Relaxed point defects in CuGa5S8 (P-4)

Each is one defect in a periodic cell, named by the atoms that it adds and removes. Nearby atoms may have rearranged, and its site needn't be the most stable one. Unless it was free, the lattice is the bulk crystal's, which may come from another functional.

One S vacancy (Cu4Ga20S31, charge +2), relaxed in r2SCAN:
55
Lattice="-10.5461 0 0 0 -10.5461 0 -5.2731 -5.2731 10.3648" pbc="T T T"
Ga -2.662 -2.681 0.004
Ga -7.864 -2.641 0.021
Cu -5.187 -0.067 0.066
S -1.241 -6.579 1.18
S -3.938 -4.052 1.321
S -3.862 -9.291 1.391
S -6.706 -6.544 1.449
S -9.131 -4.005 1.356
S -1.433 -1.289 1.383
S -6.651 -1.249 1.357
Ga -10.541 -2.649 2.409
Ga -5.281 -2.648 2.409
Ga -5.247 -7.926 2.454
Ga -10.898 -7.639 2.807
S -9.204 -11.813 3.812
S -3.946 -11.835 3.827
S -6.654 -9.262 3.806
S -3.924 -6.536 3.836
S -11.893 -3.987 3.836
S -6.624 -3.987 3.834
S -11.959 -9.287 3.89
S -9.218 -6.557 3.857
Ga -7.907 -13.174 5.173
Ga -2.651 -13.177 5.173
Ga -10.503 -10.565 5.211
Ga -5.318 -10.573 5.16
Ga -7.894 -7.943 5.222
Ga -5.283 -5.252 5.188
Ga -10.571 -5.221 5.238
Ga -2.708 -7.867 5.254
S -11.864 -11.851 6.518
S -6.571 -11.895 6.548
S -4.079 -9.175 6.527
S -6.562 -6.614 6.531
S -9.239 -3.922 6.545
S -3.985 -3.92 6.548
S -9.257 -9.211 6.562
S -11.845 -6.601 6.569
Ga -13.216 -10.445 7.864
Ga -7.902 -10.559 7.972
Ga -7.911 -5.292 7.957
Ga -13.198 -5.229 7.958
S -11.672 -14.531 9.033
S -6.516 -14.449 9.024
S -14.473 -11.924 8.993
S -9.285 -11.946 9.042
S -11.8 -9.175 9.016
S -6.524 -9.174 9.033
S -14.503 -6.662 9.038
S -9.282 -6.682 9.02
Ga -12.644 -12.779 9.944
Cu -5.603 -5.638 10.075
Ga -7.939 -13.246 10.35
Cu -15.706 -10.483 10.293
Cu -10.632 -10.621 10.357

One S vacancy (Cu4Ga20S31, charge -2), loosely relaxed in r2SCAN:
55
Lattice="-10.5461 0 0 0 -10.5461 0 -5.2731 -5.2731 10.3648" pbc="T T T"
Ga -7.892 -7.921 0.03
Ga -2.65 -7.857 0.042
Cu -0.04 -5.277 0.011
S -3.873 -3.98 1.248
S -6.54 -1.312 1.226
S -9.166 -3.984 1.309
S -1.374 -1.267 1.286
S -3.876 -9.252 1.359
S -9.188 -9.241 1.379
S -6.611 -6.569 1.35
S -1.441 -6.473 1.402
Ga -10.579 -2.65 2.39
Ga -5.292 -2.731 2.435
Ga -5.298 -7.966 2.523
Ga -10.564 -7.835 2.453
S -6.635 -9.441 3.725
S -3.922 -11.906 3.809
S -9.266 -11.814 3.778
S -11.937 -9.218 3.846
S -9.234 -6.576 3.82
S -11.884 -4 3.833
S -6.641 -4.027 3.901
S -4.226 -6.559 4.104
Ga -5.287 -10.593 5.112
Ga -7.96 -2.627 5.103
Ga -10.563 -10.51 5.181
Ga -2.708 -7.867 5.194
Ga -10.508 -5.309 5.154
Ga -2.666 -2.702 5.194
Ga -7.538 -7.762 5.332
Ga -5.873 -5.483 5.737
S -11.857 -11.893 6.507
S -6.596 -11.905 6.485
S -3.999 -9.277 6.517
S -9.245 -9.25 6.494
S -11.85 -6.604 6.532
S -3.97 -3.967 6.526
S -9.228 -3.936 6.496
Ga -7.474 -5.129 7.725
Ga -13.187 -10.58 7.942
Ga -7.966 -10.556 7.889
Ga -13.191 -5.222 7.911
S -8.999 -6.471 8.826
S -9.294 -11.947 9.015
S -11.809 -9.181 8.993
S -6.543 -9.199 8.966
S -14.557 -6.619 9.005
S -11.796 -14.461 9.056
S -6.447 -14.264 9.134
S -14.542 -11.92 9.073
Cu -10.551 -10.566 10.339
Ga -13.179 -7.908 10.314
Ga -7.891 -7.867 10.251
Cu -10.392 -5.288 10.265
Cu -15.805 -15.781 10.357

One S vacancy (Cu4Ga20S31, charge -1, atomic moments summing to 0.7 μB), loosely relaxed in r2SCAN:
55
Lattice="-10.5461 0 0 0 -10.5461 0 -5.2731 -5.2731 10.3648" pbc="T T T"
Cu -10.529 -10.519 0.004
Ga -7.891 -7.918 0.006
Cu -0.019 -5.268 0.002
S -6.544 -1.289 1.249
S -3.877 -9.262 1.339
S -6.628 -6.55 1.333
S -9.166 -3.985 1.322
S -3.871 -3.993 1.283
S -1.38 -1.258 1.31
S -9.168 -9.261 1.364
S -1.411 -6.511 1.357
Ga -10.557 -7.878 2.432
Ga -5.283 -2.71 2.437
Ga -10.573 -2.641 2.401
Ga -5.278 -7.926 2.467
S -3.925 -11.881 3.816
S -9.251 -11.809 3.795
S -6.624 -9.343 3.783
S -11.931 -9.221 3.843
S -9.223 -6.558 3.825
S -11.889 -3.996 3.839
S -6.637 -4.01 3.893
S -4.198 -6.558 4.064
Ga -5.277 -10.584 5.141
Ga -7.938 -2.613 5.119
Ga -10.563 -10.512 5.179
Ga -2.692 -7.864 5.195
Ga -7.721 -7.802 5.25
Ga -10.531 -5.291 5.173
Ga -2.684 -2.699 5.2
Ga -5.787 -5.481 5.637
S -11.861 -11.885 6.511
S -6.587 -11.89 6.509
S -3.988 -9.256 6.519
S -9.239 -9.216 6.511
S -11.849 -6.601 6.544
S -9.203 -3.953 6.501
S -4 -3.977 6.55
Ga -7.568 -5.222 7.735
Ga -7.931 -10.538 7.916
Ga -13.202 -5.238 7.936
Ga -13.18 -10.564 7.956
S -9.055 -6.535 8.86
S -11.792 -14.454 9.035
S -9.282 -11.931 9.009
S -11.802 -9.171 9.013
S -6.523 -9.168 8.979
S -14.566 -6.638 9.016
S -6.45 -14.352 9.067
S -14.546 -11.921 9.056
Cu -10.539 -10.557 10.346
Ga -13.177 -7.902 10.334
Ga -7.886 -7.884 10.298
Cu -10.417 -5.292 10.261
Ga -7.911 -13.166 10.36

One Ga vacancy (Cu4Ga19S32, charge -3), loosely relaxed in r2SCAN:
55
Lattice="-10.5461 0 0 0 -10.5461 0 -5.2731 -5.2731 10.3648" pbc="T T T"
Ga -7.914 -7.916 0.044
Ga -2.638 -7.913 0.003
Cu -0.021 -5.279 -0.001
S -3.874 -9.28 1.347
S -6.602 -6.583 1.343
S -1.402 -6.535 1.336
S -9.174 -4.003 1.333
S -3.902 -3.981 1.318
S -6.648 -1.267 1.324
S -1.37 -1.283 1.31
S -9.219 -9.238 1.357
Ga -10.558 -2.645 2.427
Ga -5.271 -2.624 2.43
Ga -5.318 -8.026 2.513
Ga -10.511 -7.789 2.51
S -9.235 -11.849 3.831
S -3.929 -11.844 3.846
S -11.894 -3.977 3.843
S -6.587 -3.97 3.835
S -11.892 -9.26 3.852
S -6.616 -9.244 3.861
S -9.214 -6.577 3.864
S -3.928 -6.557 3.852
Ga -5.345 -10.499 5.111
Ga -10.484 -5.323 5.115
Ga -10.508 -10.495 5.25
Ga -13.18 -7.908 5.187
Ga -7.912 -2.638 5.173
Ga -2.635 -2.637 5.18
Ga -5.316 -5.331 5.251
S -11.856 -11.893 6.531
S -6.568 -11.89 6.514
S -9.26 -9.232 6.51
S -3.961 -9.243 6.524
S -11.853 -6.585 6.536
S -6.557 -6.594 6.518
S -9.249 -3.939 6.513
S -3.963 -3.933 6.522
Ga -13.18 -10.551 7.945
Ga -8.032 -10.513 7.858
Ga -13.19 -5.267 7.943
Ga -7.782 -5.305 7.86
S -6.531 -14.414 9.036
S -9.284 -11.951 9.034
S -11.811 -9.175 9.041
S -6.58 -9.224 9.013
S -14.554 -6.645 9.041
S -9.235 -6.595 9.015
S -11.827 -14.45 9.053
S -14.54 -11.919 9.053
Ga -7.906 -7.91 10.312
Cu -10.521 -15.814 10.364
Cu -5.274 -15.796 10.358
Cu -10.539 -10.567 10.359
Ga -13.184 -7.911 10.363

One interstitial S atom (Cu4Ga20S33, charge -2), loosely relaxed in r2SCAN:
57
Lattice="-10.5461 0 0 0 -10.5461 0 -5.2731 -5.2731 10.3648" pbc="T T T"
Ga -2.6 -2.64 0.027
Ga -2.616 -7.929 0.1
Cu -5.305 -5.272 0.125
Ga -7.848 -2.607 0.147
Cu -10.55 -10.449 0.163
Ga -7.997 -7.614 0.242
Cu -4.896 -0.248 0.31
S -1.389 -6.441 1.347
S -9.204 -3.978 1.389
S -3.827 -4.008 1.369
S -1.373 -1.276 1.395
S -9.251 -9.086 1.485
S -6.53 -1.32 1.5
S -3.633 -9.319 1.594
S -6.754 -6.255 1.635
Ga -5.583 -8.181 1.895
Ga -10.588 -2.658 2.532
Ga -10.625 -7.753 2.569
Ga -5.14 -2.676 2.568
S -4.052 -6.68 3.713
S -11.894 -9.309 3.764
S -6.675 -9.309 3.821
S -6.652 -3.985 3.782
S -9.219 -11.833 3.878
S -11.918 -4.003 3.921
S -3.886 -11.965 4.081
S -9.352 -6.497 4.071
Ga -2.792 -8.017 5.006
Ga -5.377 -5.438 5.021
Ga -7.805 -13.152 5.171
Ga -5.307 -10.555 5.183
Ga -10.523 -10.433 5.172
Ga -7.935 -7.928 5.168
Ga -10.78 -5.162 5.575
Ga -13.074 -2.879 5.606
S -11.826 -11.62 6.545
S -4.063 -9.191 6.529
S -11.998 -6.97 6.467
S -6.559 -6.701 6.526
S -4.319 -4.137 6.501
S -8.999 -3.925 6.53
S -6.56 -11.866 6.586
S -9.226 -9.213 6.577
S -11.868 -3.946 7.4
Ga -13.381 -5.526 7.665
Ga -7.934 -10.579 8.03
Ga -13.186 -10.414 7.966
Ga -7.783 -5.27 7.963
S -14.52 -11.89 8.99
S -6.528 -9.167 9.033
S -9.214 -6.642 9.012
S -6.488 -14.416 9.115
S -9.307 -11.938 9.145
S -11.805 -9.13 9.148
S -14.499 -6.554 9.257
S -11.55 -14.241 10.226
Cu -15.79 -10.528 10.353

One interstitial S atom (Cu4Ga20S33, charge -1, atomic moments summing to 0.7 μB), loosely relaxed in r2SCAN:
57
Lattice="-10.5461 0 0 0 -10.5461 0 -5.2731 -5.2731 10.3648" pbc="T T T"
Cu -10.562 -10.505 0.113
Ga -2.651 -7.893 0.072
Cu -5.257 -5.25 0.103
Ga -2.596 -2.651 0.058
Ga -7.873 -2.635 0.117
Ga -7.874 -7.734 0.217
Cu -5.083 -0.152 0.231
S -1.373 -6.481 1.342
S -9.162 -9.201 1.405
S -9.173 -4.015 1.389
S -3.854 -3.989 1.417
S -1.364 -1.287 1.414
S -3.803 -9.269 1.522
S -6.619 -1.272 1.46
S -6.632 -6.388 1.574
Ga -5.282 -7.911 2.476
Ga -10.568 -7.842 2.451
Ga -10.564 -2.69 2.52
Ga -5.222 -2.632 2.538
S -11.861 -9.298 3.758
S -3.954 -6.583 3.836
S -6.719 -3.99 3.785
S -9.198 -11.84 3.871
S -6.62 -9.281 3.867
S -9.243 -6.566 3.917
S -11.879 -4.017 3.91
S -3.923 -11.906 3.99
Ga -2.671 -8.031 5.098
Ga -5.475 -5.396 5.084
Ga -7.896 -13.188 5.221
Ga -5.28 -10.583 5.221
Ga -10.497 -10.459 5.173
Ga -7.947 -7.957 5.212
Ga -10.611 -5.289 5.29
Ga -13.181 -13.321 5.541
S -11.931 -6.79 6.482
S -4.437 -4.141 6.539
S -6.582 -11.882 6.595
S -11.736 -11.641 6.556
S -9.25 -9.188 6.583
S -3.992 -9.222 6.552
S -6.625 -6.703 6.552
S -9.182 -3.978 6.57
Ga -13.521 -5.51 7.683
S -12.165 -14.333 7.762
Ga -13.096 -10.478 7.989
Ga -7.912 -10.532 8.016
Ga -7.865 -5.288 8.003
S -6.547 -14.434 9.129
S -14.447 -11.916 9.056
S -9.284 -11.891 9.106
S -6.506 -9.16 9.054
S -11.774 -9.116 9.142
S -9.251 -6.664 9.087
S -14.583 -6.671 9.199
S -11.432 -14.214 9.69
Cu -15.767 -10.557 10.351

One interstitial S atom (Cu4Ga20S33, charge -3, atomic moments summing to 0.7 μB), loosely relaxed in r2SCAN:
57
Lattice="-10.5461 0 0 0 -10.5461 0 -5.2731 -5.2731 10.3648" pbc="T T T"
Ga -2.592 -2.62 0.011
Ga -2.617 -7.918 0.114
Cu -5.31 -5.258 0.115
Ga -7.864 -2.619 0.149
Cu -10.541 -10.454 0.156
Ga -7.998 -7.586 0.241
Cu -4.915 -0.226 0.296
S -3.842 -3.974 1.347
S -1.383 -6.443 1.368
S -9.2 -3.99 1.399
S -1.349 -1.29 1.388
S -9.252 -9.072 1.469
S -6.568 -1.298 1.47
S -3.642 -9.308 1.594
S -6.767 -6.221 1.633
Ga -5.585 -8.143 1.923
Ga -5.149 -2.619 2.541
Ga -10.622 -7.763 2.591
Ga -10.606 -2.701 2.561
S -4.077 -6.687 3.695
S -11.881 -9.355 3.757
S -6.706 -9.283 3.805
S -6.621 -3.97 3.782
S -9.222 -11.839 3.873
S -11.921 -4.017 3.917
S -3.936 -11.891 3.989
S -9.364 -6.492 4.078
Ga -2.823 -8.066 4.957
Ga -5.376 -5.444 5.042
Ga -5.333 -10.557 5.123
Ga -7.791 -13.143 5.159
Ga -10.501 -10.438 5.204
Ga -7.946 -7.915 5.182
Ga -10.807 -5.177 5.575
Ga -13.086 -13.392 5.713
S -12.038 -7.038 6.409
S -4.076 -9.226 6.497
S -6.576 -6.701 6.532
S -8.979 -3.908 6.506
S -6.556 -11.851 6.573
S -9.217 -9.194 6.59
S -4.378 -4.229 6.583
S -11.684 -11.605 6.651
S -11.758 -4.119 7.456
Ga -13.384 -5.592 7.641
Ga -13.145 -10.41 7.933
Ga -7.937 -10.577 8.016
Ga -7.775 -5.235 7.952
S -14.504 -11.867 8.979
S -6.527 -9.177 9.036
S -9.203 -6.612 9.012
S -6.488 -14.397 9.135
S -11.806 -9.11 9.149
S -9.295 -11.929 9.159
S -14.511 -6.585 9.258
S -11.541 -14.197 10.245
Cu -15.786 -10.537 10.361

One interstitial Cu atom (Cu5Ga20S32, charge +1), relaxed in r2SCAN:
57
Lattice="-10.5461 0 0 0 -10.5461 0 -5.2731 -5.2731 10.3648" pbc="T T T"
Ga -2.645 -7.879 0.004
Cu -5.291 -5.246 0.016
Cu -0.01 -5.228 0.008
Ga -2.666 -2.609 0.004
S -9.254 -9.213 1.282
S -1.4 -6.49 1.341
S -6.607 -1.256 1.274
S -3.894 -9.251 1.357
S -6.69 -6.494 1.357
S -9.166 -3.977 1.362
S -3.911 -3.982 1.357
S -1.42 -1.228 1.351
Ga -5.258 -7.84 2.379
Ga -10.61 -2.642 2.38
Ga -10.599 -7.844 2.464
Ga -5.268 -2.623 2.462
Cu -7.927 -10.509 2.559
S -3.942 -11.793 3.847
S -11.916 -9.231 3.847
S -9.221 -6.517 3.842
S -3.947 -6.522 3.842
S -11.916 -3.966 3.84
S -6.642 -3.951 3.843
S -9.265 -11.834 3.876
S -6.598 -9.186 3.886
Ga -7.907 -13.167 5.226
Ga -2.648 -13.158 5.193
Ga -10.589 -10.491 5.227
Ga -5.273 -10.542 5.226
Ga -2.665 -7.876 5.198
Ga -7.955 -7.849 5.228
Ga -10.566 -5.234 5.197
Ga -5.286 -5.238 5.192
S -11.855 -6.582 6.543
S -6.573 -6.573 6.549
S -3.995 -3.905 6.544
S -11.855 -11.863 6.555
S -6.588 -11.85 6.565
S -9.264 -9.187 6.557
S -3.997 -9.182 6.552
S -9.266 -3.912 6.55
Ga -13.194 -10.516 7.968
Ga -7.928 -10.516 8.006
Ga -13.2 -5.243 7.961
Ga -7.925 -5.246 7.976
S -11.824 -14.404 9.03
S -6.552 -14.4 9.023
S -14.581 -11.883 9.035
S -9.31 -11.901 9.05
S -11.816 -9.141 9.039
S -6.546 -9.126 9.045
S -14.586 -6.616 9.031
S -9.307 -6.63 9.025
Cu -10.51 -15.738 10.324
Ga -13.173 -13.115 10.334
Ga -13.233 -7.907 10.33
Cu -5.344 -5.279 10.339

One interstitial Ga atom (Cu4Ga21S32, charge +3), loosely relaxed in r2SCAN:
57
Lattice="-10.5461 0 0 0 -10.5461 0 -5.2731 -5.2731 10.3648" pbc="T T T"
Cu -5.327 -5.275 0.003
S -9.284 -9.235 1.258
S -1.38 -6.52 1.327
S -3.961 -3.993 1.341
S -6.613 -1.278 1.261
S -3.877 -9.27 1.358
S -6.73 -6.491 1.367
S -9.16 -4.022 1.378
S -1.469 -1.241 1.353
Ga -5.193 -7.776 2.293
Ga -10.709 -2.741 2.291
Ga -7.948 -10.529 2.541
Ga -10.65 -7.846 2.537
Ga -5.246 -2.667 2.544
S -11.96 -9.255 3.846
S -9.237 -6.536 3.848
S -11.93 -3.984 3.847
S -9.301 -11.872 3.901
S -3.937 -11.801 3.853
S -6.584 -9.194 3.897
S -3.97 -6.534 3.851
S -6.655 -3.981 3.852
Ga -2.655 -13.179 5.21
Ga -2.689 -7.883 5.211
Ga -10.593 -5.256 5.214
Ga -5.303 -5.269 5.221
Ga -7.869 -13.221 5.285
Ga -5.256 -10.612 5.28
Ga -10.636 -10.448 5.269
Ga -8.018 -7.85 5.277
S -11.834 -11.893 6.554
S -6.581 -11.89 6.608
S -9.299 -9.187 6.599
S -4.041 -9.182 6.558
S -11.857 -6.623 6.556
S -6.587 -6.628 6.559
S -9.301 -3.91 6.554
S -4.022 -3.909 6.552
Ga -13.213 -10.538 7.935
Ga -13.211 -5.26 7.927
Ga -7.939 -10.53 8.025
Ga -7.948 -5.267 7.972
S -11.817 -14.44 9.012
S -6.555 -14.43 9.014
S -14.598 -11.903 9.026
S -11.843 -9.161 9.028
S -14.616 -6.619 9.007
S -9.347 -6.64 9.017
S -9.321 -11.92 9.056
S -6.566 -9.132 9.057
Cu -10.497 -15.731 10.328
Ga -7.909 -13.171 10.35
Ga -13.109 -13.078 10.253
Ga -13.334 -7.987 10.252
Cu -5.394 -5.335 10.322
Cu -5.286 -10.506 10.364
Ga -7.982 -7.893 10.352

One interstitial Ga atom (Cu4Ga21S32, charge +1), loosely relaxed in r2SCAN:
57
Lattice="-10.5461 0 0 0 -10.5461 0 -5.2731 -5.2731 10.3648" pbc="T T T"
Ga -2.533 -7.861 0.015
S -9.254 -9.181 1.185
S -6.532 -1.493 1.157
S -3.74 -9.268 1.315
S -6.688 -6.403 1.295
S -3.844 -4.017 1.336
S -1.4 -1.243 1.341
S -1.301 -6.483 1.36
S -9.18 -4.034 1.359
Ga -6.986 -9.832 1.647
Ga -5.382 -7.998 2.201
Ga -10.57 -2.634 2.392
Ga -10.535 -7.848 2.517
Ga -5.19 -2.715 2.515
S -9.198 -11.83 3.809
S -11.868 -9.251 3.83
S -4.017 -6.621 3.77
S -11.888 -3.979 3.818
S -6.619 -3.99 3.84
S -3.966 -11.804 3.878
S -9.175 -6.573 3.934
S -6.645 -9.159 4.163
Ga -2.668 -7.882 5.128
Ga -7.91 -13.174 5.191
Ga -10.532 -10.544 5.18
Ga -5.269 -5.318 5.164
Ga -10.562 -5.246 5.199
Ga -2.639 -2.654 5.177
Ga -5.299 -10.571 5.316
Ga -7.989 -7.886 5.451
S -11.813 -11.919 6.504
S -3.949 -9.188 6.533
S -11.854 -6.616 6.514
S -9.273 -3.898 6.535
S -3.995 -3.946 6.514
S -6.584 -11.941 6.6
S -6.544 -6.551 6.615
S -9.377 -9.238 6.657
Ga -13.131 -10.528 7.859
Ga -13.196 -5.279 7.916
Ga -7.94 -10.562 7.984
Ga -7.885 -5.191 7.959
S -14.587 -11.849 8.909
S -9.239 -6.657 8.947
S -11.841 -14.447 9.045
S -6.485 -14.394 9.014
S -11.795 -9.167 8.988
S -6.546 -9.162 9.003
S -14.574 -6.647 9.013
S -9.265 -11.948 9.078
Cu -10.346 -15.745 10.246
Ga -13.184 -12.976 10.237
Cu -10.509 -10.501 10.336
Cu -5.261 -10.518 10.314
Ga -13.292 -8.045 10.254
Ga -7.897 -7.897 10.344
Cu -5.341 -5.327 10.31

One interstitial Ga atom (Cu4Ga21S32, charge +2, atomic moments summing to 0.7 μB), loosely relaxed in r2SCAN:
57
Lattice="-10.5461 0 0 0 -10.5461 0 -5.2731 -5.2731 10.3648" pbc="T T T"
Ga -2.65 -2.619 0
Cu -5.231 -10.439 0.058
S -9.279 -9.19 1.15
S -6.571 -1.542 1.221
S -6.691 -6.475 1.33
S -1.344 -6.515 1.333
S -3.853 -4.051 1.33
S -3.822 -9.232 1.395
S -9.189 -4.047 1.362
S -1.401 -1.247 1.35
Ga -7.093 -9.885 1.662
Ga -5.188 -7.761 2.369
Ga -10.56 -2.63 2.398
Ga -10.572 -7.858 2.503
Ga -5.177 -2.759 2.537
S -9.179 -11.807 3.797
S -3.915 -11.836 3.834
S -11.882 -9.259 3.829
S -3.896 -6.481 3.844
S -11.884 -3.986 3.817
S -9.18 -6.553 3.851
S -6.624 -4.01 3.857
S -6.526 -9.15 3.961
Ga -7.914 -13.166 5.183
Ga -5.239 -10.603 5.241
Ga -10.526 -10.545 5.173
Ga -13.172 -7.887 5.17
Ga -10.55 -5.251 5.182
Ga -5.287 -5.28 5.228
Ga -13.16 -2.661 5.184
Ga -7.962 -7.874 5.292
S -11.805 -11.906 6.509
S -3.972 -9.188 6.51
S -11.812 -6.619 6.535
S -9.26 -3.916 6.526
S -3.974 -3.934 6.549
S -6.576 -11.891 6.552
S -9.282 -9.222 6.571
S -6.57 -6.602 6.596
Ga -13.149 -10.528 7.852
Ga -13.184 -5.301 7.918
Ga -7.919 -10.55 7.988
Ga -7.919 -5.232 7.964
S -14.596 -11.835 8.929
S -11.83 -14.44 9.023
S -6.51 -14.416 9.003
S -9.281 -11.949 9.046
S -11.791 -9.191 8.987
S -6.556 -9.131 9.015
S -14.571 -6.669 9.001
S -9.306 -6.588 9.059
Ga -13.181 -12.999 10.204
Ga -13.304 -8.078 10.244
Cu -5.293 -10.508 10.33
Cu -5.35 -5.351 10.288
Ga -7.852 -13.163 10.353
Cu -10.539 -10.551 10.354

S in place of one Cu atom (Cu3Ga20S33, charge +3), relaxed in r2SCAN:
56
Lattice="-10.5461 0 0 0 -10.5461 0 -5.2731 -5.2731 10.3648" pbc="T T T"
Ga -7.86 -2.723 0.121
Ga -2.699 -7.792 0.167
S -3.89 -9.292 1.349
S -6.606 -6.474 1.348
S -1.326 -6.483 1.339
S -9.212 -4.026 1.348
S -6.667 -1.235 1.335
S -3.951 -4.069 1.365
S -8.959 -9.089 1.491
S -1.615 -1.434 1.48
Ga -5.277 -7.902 2.444
Ga -5.295 -2.626 2.434
Ga -10.518 -7.831 2.49
Ga -10.591 -2.697 2.488
S -9.234 -11.852 3.821
S -3.943 -11.818 3.819
S -6.6 -9.271 3.83
S -11.868 -9.225 3.823
S -3.917 -6.554 3.821
S -6.634 -3.979 3.819
S -9.197 -6.517 3.892
S -11.903 -4.026 3.891
Ga -5.274 -5.266 5.137
Ga -2.639 -13.143 5.173
Ga -10.549 -10.54 5.174
Ga -5.266 -10.544 5.193
Ga -7.917 -7.947 5.168
Ga -2.643 -7.904 5.179
Ga -7.914 -2.634 5.174
Ga -10.536 -5.26 5.259
S -11.823 -11.88 6.536
S -6.552 -11.911 6.535
S -9.263 -9.216 6.537
S -3.986 -9.188 6.542
S -6.515 -6.671 6.495
S -4.024 -3.883 6.501
S -11.84 -6.628 6.581
S -9.221 -3.92 6.597
Ga -7.928 -5.429 7.816
Ga -13.137 -5.133 7.801
Ga -7.88 -10.55 7.892
Ga -13.196 -10.543 7.904
S -14.597 -6.586 8.913
S -6.421 -14.601 8.999
S -11.811 -14.432 9.045
S -9.22 -11.979 8.996
S -14.557 -11.916 9.006
S -6.546 -9.162 9.01
S -11.849 -9.133 9.015
S -9.288 -6.647 9.048
S -5.253 -5.339 10.13
Ga -13.124 -13.066 10.333
Cu -10.521 -10.577 10.299
Cu -5.26 -10.527 10.301
Ga -7.993 -8.031 10.334
Cu -10.546 -5.269 10.357

S in place of one Cu atom (Cu3Ga20S33, charge +1), loosely relaxed in r2SCAN:
56
Lattice="-10.5461 0 0 0 -10.5461 0 -5.2731 -5.2731 10.3648" pbc="T T T"
Ga -7.808 -2.749 0.105
S -10.015 -0.286 0.503
S -3.899 -9.274 1.314
S -1.371 -6.58 1.273
S -6.655 -6.481 1.348
S -3.932 -4.051 1.345
S -9.215 -4.036 1.335
S -1.614 -1.401 1.416
S -6.632 -1.272 1.357
S -8.842 -9.127 1.471
Ga -10.547 -7.882 2.407
Ga -5.262 -7.89 2.386
Ga -10.603 -2.664 2.408
Ga -5.242 -2.627 2.444
S -9.245 -11.852 3.807
S -3.923 -11.799 3.843
S -11.878 -9.259 3.801
S -6.582 -9.226 3.845
S -9.23 -6.566 3.839
S -3.941 -6.534 3.816
S -11.941 -4.021 3.835
S -6.621 -3.973 3.826
Ga -2.657 -7.904 5.138
Ga -2.645 -13.174 5.172
Ga -10.542 -10.547 5.169
Ga -5.288 -10.533 5.193
Ga -7.905 -7.906 5.185
Ga -10.587 -5.277 5.181
Ga -5.311 -5.282 5.175
Ga -7.938 -2.645 5.172
S -11.841 -11.877 6.519
S -6.583 -11.883 6.512
S -9.256 -9.214 6.515
S -3.98 -9.179 6.53
S -6.576 -6.611 6.542
S -9.291 -3.951 6.5
S -4.029 -3.908 6.527
S -11.899 -6.61 6.556
Ga -7.927 -10.566 7.934
Ga -13.184 -10.53 7.911
Ga -13.179 -5.156 7.882
Ga -7.94 -5.26 7.956
S -6.603 -14.349 8.87
S -11.765 -14.435 9.013
S -14.56 -11.911 8.982
S -9.326 -11.902 9.017
S -11.806 -9.158 8.996
S -6.554 -9.173 9.001
S -9.33 -6.663 8.986
S -14.486 -6.584 9.191
Ga -13.076 -13.044 10.249
Ga -7.929 -13.214 10.279
Cu -5.293 -10.557 10.317
Ga -8.011 -7.993 10.294
Cu -10.565 -10.535 10.35
Cu -10.538 -5.289 10.361

S in place of one Ga atom (Cu4Ga19S33, charge +1), loosely relaxed in r2SCAN:
56
Lattice="-10.5461 0 0 0 -10.5461 0 -5.2731 -5.2731 10.3648" pbc="T T T"
Ga -7.882 -2.648 0.038
Ga -2.673 -2.644 0.03
Cu -5.244 -10.571 0.055
Cu -5.299 -5.236 0.051
S -9.252 -9.232 0.984
S -1.154 -6.712 1.139
S -6.687 -6.555 1.328
S -3.875 -9.278 1.375
S -9.162 -4.001 1.387
S -3.916 -3.998 1.393
S -1.395 -1.265 1.355
S -6.66 -1.247 1.376
S -10.46 -8.026 2.04
Ga -5.291 -7.907 2.447
Ga -10.563 -2.63 2.471
Ga -5.291 -2.624 2.499
S -3.939 -6.563 3.836
S -9.242 -11.805 3.86
S -3.958 -11.827 3.882
S -6.647 -9.225 3.852
S -11.887 -3.991 3.868
S -6.623 -3.969 3.879
S -12.123 -9.446 3.964
S -9.03 -6.359 3.952
Ga -13.169 -13.166 5.214
Ga -7.946 -13.165 5.208
Ga -10.623 -10.522 5.216
Ga -5.301 -10.512 5.211
Ga -2.659 -7.953 5.203
Ga -7.935 -7.838 5.217
Ga -10.503 -5.276 5.216
Ga -5.281 -5.285 5.203
S -9.267 -9.202 6.543
S -11.836 -6.633 6.528
S -3.972 -3.946 6.545
S -11.827 -11.918 6.618
S -6.583 -11.874 6.556
S -4.068 -9.156 6.605
S -6.511 -6.634 6.603
S -9.282 -3.881 6.604
Ga -13.177 -10.482 7.885
Ga -7.936 -10.533 7.927
Ga -13.16 -5.302 7.893
Ga -7.939 -5.31 7.895
S -11.746 -14.514 9.01
S -6.562 -14.466 8.967
S -14.535 -11.89 8.952
S -11.806 -9.158 9.047
S -14.516 -6.668 9.038
S -9.29 -6.661 9.043
S -9.307 -11.875 9.081
S -6.573 -9.198 9.087
Ga -8.001 -13.291 10.246
Ga -13.043 -13.077 10.153
Cu -15.731 -10.49 10.322
Cu -5.358 -5.387 10.259
